Relaxed structures: P4/nmm TaMoN(001) on F-43m CdTe(100)

9 cells of TaMoN(001) on 4 of CdTe(100), with [010] along [01-1]; the film is strained by +0.2% and +0.2% in the plane and +0.1% along its normal. The learned potential PET-MAD placed the film on the substrate, for up to three pairs of terminations. DFT then relaxed up to 6 Å on each side of the interface, with the rest of the substrate held and the rest of the film rigid, and the same atoms of each slab alone.

The interface (28 Cd, 36 Mo, 36 N, 36 Ta and 28 Te atoms), relaxed in r2SCAN+rVV10:
164
Lattice="0 9.2304 0 -9.2304 0 0 0 0 50.4" pbc="T T F"
Cd -6.926 2.304 7.053
Te -4.296 2.308 7.085
Te -0.323 2.311 7.089
Te -8.912 6.923 7.085
Te -4.938 6.926 7.089
Cd -2.311 6.919 7.053
Cd -4.615 0.003 8.769
Cd 0 0.001 8.765
Cd -4.615 4.616 8.765
Cd 0 4.618 8.769
Te -6.925 0.015 10.416
Te -6.922 4.602 10.416
Te -2.309 4.63 10.416
Te -2.307 9.217 10.416
Cd -6.923 2.308 12.041
Cd -2.308 2.308 12.041
Cd -6.923 6.923 12.041
Cd -2.308 6.923 12.041
Te -4.615 2.308 13.673
Te 0 2.308 13.673
Te -4.615 6.923 13.673
Te 0 6.923 13.673
Cd -4.615 0 15.304
Cd 0 0 15.304
Cd -4.615 4.615 15.304
Cd 0 4.615 15.304
Te -6.923 0 16.936
Te -2.308 0 16.936
Te -6.923 4.615 16.936
Te -2.308 4.615 16.936
Cd -6.923 2.308 18.568
Cd -2.308 2.308 18.568
Cd -6.923 6.923 18.568
Cd -2.308 6.923 18.568
Te -4.615 2.308 20.2
Te 0 2.308 20.2
Te -4.615 6.923 20.2
Te 0 6.923 20.2
Cd -4.615 0 21.831
Cd 0 0 21.831
Cd -4.615 4.615 21.831
Cd 0 4.615 21.831
Te -6.928 4.627 23.382
Te -6.886 0.014 23.463
Te -2.314 0.011 23.541
Te -2.28 4.628 23.48
Cd -6.807 2.374 25.033
Cd -6.804 6.883 25.028
Cd -2.29 2.349 25.188
Cd -2.281 6.907 25.188
Te -9.06 2.008 26.71
Te -9.052 7.247 26.712
Te -4.624 2.847 26.758
Te -4.622 6.52 26.77
Cd -4.98 0.067 27.188
Cd -9.157 4.629 27.273
N -6.663 4.694 29.645
N -6.647 1.617 29.719
N -3.536 4.695 29.687
N -0.498 4.691 29.656
N -6.646 7.771 29.718
N -3.543 1.602 29.766
N -0.512 1.611 29.793
N -3.545 7.786 29.765
N -0.513 7.783 29.784
Ta -5.082 3.16 29.938
Ta -5.083 6.225 29.938
Ta -8.178 0.079 30.049
Ta -5.14 0.08 30.021
Ta -8.161 3.104 30.019
Ta -8.168 6.285 30.006
Ta -2.025 0.079 30.113
Ta -2.052 3.152 30.074
Ta -2.048 6.238 30.069
Mo -6.637 4.696 31.83
Mo -6.638 1.631 31.893
Mo -3.571 1.626 31.915
Mo -0.483 1.625 31.926
Mo -3.578 4.695 31.864
Mo -0.476 4.695 31.859
Mo -6.638 7.757 31.891
Mo -3.571 7.763 31.913
Mo -0.483 7.764 31.921
Mo -8.171 0.079 33.379
Mo -5.104 0.079 33.376
Mo -2.025 0.079 33.383
Mo -8.172 3.167 33.368
Mo -5.105 3.167 33.37
Mo -2.024 3.168 33.374
Mo -8.173 6.223 33.367
Mo -5.105 6.223 33.369
Mo -2.023 6.223 33.373
Ta -6.639 1.618 35.212
Ta -3.562 1.618 35.212
Ta -0.485 1.618 35.212
Ta -6.639 4.695 35.212
Ta -3.562 4.695 35.212
Ta -0.485 4.695 35.212
Ta -6.639 7.772 35.212
Ta -3.562 7.772 35.212
Ta -0.485 7.772 35.212
N -8.177 0.08 35.55
N -5.1 0.08 35.55
N -2.023 0.08 35.55
N -8.177 3.157 35.55
N -5.1 3.157 35.55
N -2.023 3.157 35.55
N -8.177 6.233 35.55
N -5.1 6.233 35.55
N -2.023 6.233 35.55
N -6.639 1.618 37.468
N -3.562 1.618 37.468
N -0.485 1.618 37.468
N -6.639 4.695 37.468
N -3.562 4.695 37.468
N -0.485 4.695 37.468
N -6.639 7.772 37.468
N -3.562 7.772 37.468
N -0.485 7.772 37.468
Ta -8.177 0.08 37.806
Ta -5.1 0.08 37.806
Ta -2.023 0.08 37.806
Ta -8.177 3.157 37.806
Ta -5.1 3.157 37.806
Ta -2.023 3.157 37.806
Ta -8.177 6.233 37.806
Ta -5.1 6.233 37.806
Ta -2.023 6.233 37.806
Mo -6.645 1.614 39.641
Mo -3.568 1.614 39.641
Mo -0.491 1.614 39.641
Mo -6.645 4.691 39.641
Mo -3.568 4.691 39.641
Mo -0.491 4.691 39.641
Mo -6.645 7.768 39.641
Mo -3.568 7.768 39.641
Mo -0.491 7.768 39.641
Mo -8.182 0.076 41.124
Mo -5.105 0.076 41.124
Mo -2.028 0.076 41.124
Mo -8.182 3.152 41.124
Mo -5.105 3.152 41.124
Mo -2.028 3.152 41.124
Mo -8.182 6.229 41.124
Mo -5.105 6.229 41.124
Mo -2.028 6.229 41.124
Ta -6.641 1.612 42.953
Ta -3.564 1.612 42.953
Ta -0.487 1.612 42.953
Ta -6.641 4.689 42.953
Ta -3.564 4.689 42.953
Ta -0.487 4.689 42.953
Ta -6.641 7.765 42.953
Ta -3.564 7.765 42.953
Ta -0.487 7.765 42.953
N -8.18 0.073 43.316
N -5.104 0.073 43.316
N -2.027 0.073 43.316
N -8.18 3.15 43.316
N -5.104 3.15 43.316
N -2.027 3.15 43.316
N -8.18 6.227 43.316
N -5.104 6.227 43.316
N -2.027 6.227 43.316

The strained slab of P4/nmm TaMoN(001) alone (36 Mo, 36 N and 36 Ta atoms), relaxed in r2SCAN+rVV10:
108
Lattice="0 9.2304 0 -9.2304 0 0 0 0 26.88" pbc="T T F"
N -6.569 1.637 6.605
N -3.493 1.637 6.605
N -0.416 1.638 6.605
N -6.57 4.714 6.605
N -3.493 4.714 6.605
N -0.416 4.714 6.605
N -6.57 7.791 6.605
N -3.493 7.791 6.605
N -0.416 7.791 6.605
Ta -8.108 0.099 6.996
Ta -5.031 0.099 6.996
Ta -1.954 0.099 6.996
Ta -8.107 3.176 6.996
Ta -5.031 3.176 6.996
Ta -1.954 3.176 6.996
Ta -8.108 6.253 6.996
Ta -5.031 6.252 6.996
Ta -1.954 6.253 6.996
Mo -6.57 1.638 8.8
Mo -3.493 1.638 8.8
Mo -0.416 1.638 8.8
Mo -6.57 4.714 8.8
Mo -3.493 4.714 8.8
Mo -0.416 4.714 8.8
Mo -6.57 7.791 8.8
Mo -3.493 7.791 8.8
Mo -0.416 7.791 8.8
Mo -8.108 0.099 10.313
Mo -5.032 0.099 10.313
Mo -1.955 0.099 10.313
Mo -8.108 3.176 10.313
Mo -5.032 3.176 10.313
Mo -1.955 3.176 10.313
Mo -8.108 6.253 10.313
Mo -5.032 6.253 10.313
Mo -1.955 6.253 10.313
Ta -6.57 1.638 12.143
Ta -3.493 1.638 12.143
Ta -0.416 1.638 12.143
Ta -6.57 4.714 12.143
Ta -3.493 4.714 12.143
Ta -0.416 4.714 12.143
Ta -6.57 7.791 12.143
Ta -3.493 7.791 12.143
Ta -0.416 7.791 12.143
N -8.109 0.099 12.482
N -5.032 0.099 12.482
N -1.955 0.099 12.482
N -8.109 3.176 12.482
N -5.032 3.176 12.482
N -1.955 3.176 12.482
N -8.109 6.253 12.482
N -5.032 6.253 12.482
N -1.955 6.253 12.482
N -6.57 1.638 14.4
N -3.493 1.638 14.4
N -0.416 1.638 14.4
N -6.57 4.714 14.4
N -3.493 4.714 14.4
N -0.416 4.714 14.4
N -6.57 7.791 14.4
N -3.493 7.791 14.4
N -0.416 7.791 14.4
Ta -8.109 0.099 14.738
Ta -5.032 0.099 14.738
Ta -1.955 0.099 14.738
Ta -8.109 3.176 14.738
Ta -5.032 3.176 14.738
Ta -1.955 3.176 14.738
Ta -8.109 6.253 14.738
Ta -5.032 6.253 14.738
Ta -1.955 6.253 14.738
Mo -6.576 1.634 16.572
Mo -3.499 1.634 16.572
Mo -0.423 1.634 16.572
Mo -6.576 4.711 16.572
Mo -3.499 4.711 16.572
Mo -0.423 4.711 16.572
Mo -6.576 7.787 16.572
Mo -3.499 7.787 16.572
Mo -0.423 7.787 16.572
Mo -8.113 0.095 18.056
Mo -5.036 0.095 18.056
Mo -1.96 0.095 18.056
Mo -8.113 3.172 18.056
Mo -5.036 3.172 18.056
Mo -1.96 3.172 18.056
Mo -8.113 6.249 18.056
Mo -5.036 6.249 18.056
Mo -1.96 6.249 18.056
Ta -6.573 1.631 19.885
Ta -3.496 1.631 19.885
Ta -0.419 1.631 19.885
Ta -6.573 4.708 19.885
Ta -3.496 4.708 19.885
Ta -0.419 4.708 19.885
Ta -6.573 7.785 19.885
Ta -3.496 7.785 19.885
Ta -0.419 7.785 19.885
N -8.112 0.092 20.248
N -5.035 0.092 20.248
N -1.958 0.092 20.248
N -8.112 3.169 20.248
N -5.035 3.169 20.248
N -1.958 3.169 20.248
N -8.112 6.246 20.248
N -5.035 6.246 20.248
N -1.958 6.246 20.248

The interface (28 Cd, 36 Mo, 36 N, 36 Ta and 28 Te atoms), relaxed in r2SCAN+rVV10:
164
Lattice="0 9.2304 0 -9.2304 0 0 0 0 51.84" pbc="T T F"
Te -0.024 2.299 6.572
Te -4.64 6.915 6.572
Cd -9.229 0.595 8.643
Cd -9.217 4.02 8.633
Cd -4.614 5.21 8.643
Cd -4.602 8.635 8.633
Te -6.919 0.006 10.157
Te -2.306 0.007 10.168
Te -6.921 4.622 10.168
Te -2.304 4.622 10.157
Cd -6.899 2.311 11.812
Cd -2.329 2.32 11.814
Cd -6.945 6.935 11.814
Cd -2.283 6.926 11.812
Te -4.615 2.308 13.434
Te 0 2.308 13.434
Te -4.615 6.923 13.434
Te 0 6.923 13.434
Cd -4.615 0 15.066
Cd 0 0 15.066
Cd -4.615 4.615 15.066
Cd 0 4.615 15.066
Te -6.923 0 16.698
Te -2.308 0 16.698
Te -6.923 4.615 16.698
Te -2.308 4.615 16.698
Cd -6.923 2.308 18.329
Cd -2.308 2.308 18.329
Cd -6.923 6.923 18.329
Cd -2.308 6.923 18.329
Te -4.615 2.308 19.961
Te 0 2.308 19.961
Te -4.615 6.923 19.961
Te 0 6.923 19.961
Cd -4.615 0 21.593
Cd 0 0 21.593
Cd -4.615 4.615 21.593
Cd 0 4.615 21.593
Te -6.923 0 23.225
Te -2.308 0 23.225
Te -6.923 4.615 23.225
Te -2.308 4.615 23.225
Cd -6.918 2.319 24.843
Cd -6.915 6.91 24.849
Cd -2.251 2.327 24.869
Cd -2.25 6.902 24.868
Te -4.605 2.635 26.421
Te -4.602 6.591 26.43
Te -9.182 2.477 26.578
Te -9.186 6.751 26.585
Cd -4.715 0 27.011
Cd -8.561 0.001 27.593
Cd -8.917 4.613 28.714
Cd -5.667 4.629 28.791
Te -2.602 4.54 29.079
Te -6.349 9.222 29.283
N -7.663 3.045 31.662
N -4.589 3.048 31.664
N -1.48 3.023 31.724
N -7.663 6.154 31.661
N -4.586 6.151 31.66
N -1.484 6.175 31.714
N -4.518 9.214 31.729
N -1.502 9.215 31.69
N -7.725 9.214 31.812
Ta -6.127 1.476 31.914
Ta -9.211 4.6 31.905
Ta -6.115 4.6 31.892
Ta -3.006 4.597 31.864
Ta -6.128 7.723 31.913
Ta -9.186 1.543 32.047
Ta -3.055 1.56 32.011
Ta -3.055 7.641 32.016
Ta -9.187 7.654 32.044
Mo -7.644 3.071 33.835
Mo -4.585 3.066 33.834
Mo -7.645 6.127 33.834
Mo -4.586 6.132 33.833
Mo -1.497 3.064 33.867
Mo -1.498 6.133 33.864
Mo -7.648 9.214 33.902
Mo -4.578 9.214 33.86
Mo -1.504 9.214 33.863
Mo -9.188 1.528 35.327
Mo -6.109 1.529 35.324
Mo -3.041 1.527 35.319
Mo -9.185 4.599 35.323
Mo -6.115 4.599 35.313
Mo -3.04 4.6 35.317
Mo -9.188 7.67 35.326
Mo -6.109 7.669 35.324
Mo -3.041 7.671 35.319
Ta -7.652 3.06 37.164
Ta -4.575 3.06 37.164
Ta -1.498 3.06 37.164
Ta -7.652 6.137 37.164
Ta -4.575 6.137 37.164
Ta -1.498 6.137 37.164
Ta -7.652 9.214 37.164
Ta -4.575 9.214 37.164
Ta -1.498 9.214 37.164
N -9.19 1.522 37.502
N -6.113 1.522 37.502
N -3.037 1.522 37.502
N -9.19 4.599 37.502
N -6.113 4.599 37.502
N -3.037 4.599 37.502
N -9.19 7.676 37.502
N -6.113 7.676 37.502
N -3.037 7.676 37.502
N -7.652 3.06 39.42
N -4.575 3.06 39.42
N -1.498 3.06 39.42
N -7.652 6.137 39.42
N -4.575 6.137 39.42
N -1.498 6.137 39.42
N -7.652 9.214 39.42
N -4.575 9.214 39.42
N -1.498 9.214 39.42
Ta -9.19 1.522 39.758
Ta -6.113 1.522 39.758
Ta -3.037 1.522 39.758
Ta -9.19 4.599 39.758
Ta -6.113 4.599 39.758
Ta -3.037 4.599 39.758
Ta -9.19 7.676 39.758
Ta -6.113 7.676 39.758
Ta -3.037 7.676 39.758
Mo -7.658 3.057 41.593
Mo -4.581 3.057 41.593
Mo -1.504 3.057 41.593
Mo -7.658 6.133 41.593
Mo -4.581 6.133 41.593
Mo -1.504 6.133 41.593
Mo -7.658 9.21 41.593
Mo -4.581 9.21 41.593
Mo -1.504 9.21 41.593
Mo -9.195 1.518 43.077
Mo -6.118 1.518 43.077
Mo -3.041 1.518 43.077
Mo -9.195 4.595 43.077
Mo -6.118 4.595 43.077
Mo -3.041 4.595 43.077
Mo -9.195 7.672 43.077
Mo -6.118 7.672 43.077
Mo -3.041 7.672 43.077
Ta -7.654 3.054 44.905
Ta -4.577 3.054 44.905
Ta -1.501 3.054 44.905
Ta -7.654 6.131 44.905
Ta -4.577 6.131 44.905
Ta -1.501 6.131 44.905
Ta -7.654 9.207 44.905
Ta -4.577 9.207 44.905
Ta -1.501 9.207 44.905
N -9.194 1.515 45.268
N -6.117 1.515 45.268
N -3.04 1.515 45.268
N -9.194 4.592 45.268
N -6.117 4.592 45.268
N -3.04 4.592 45.268
N -9.194 7.669 45.268
N -6.117 7.669 45.268
N -3.04 7.669 45.268
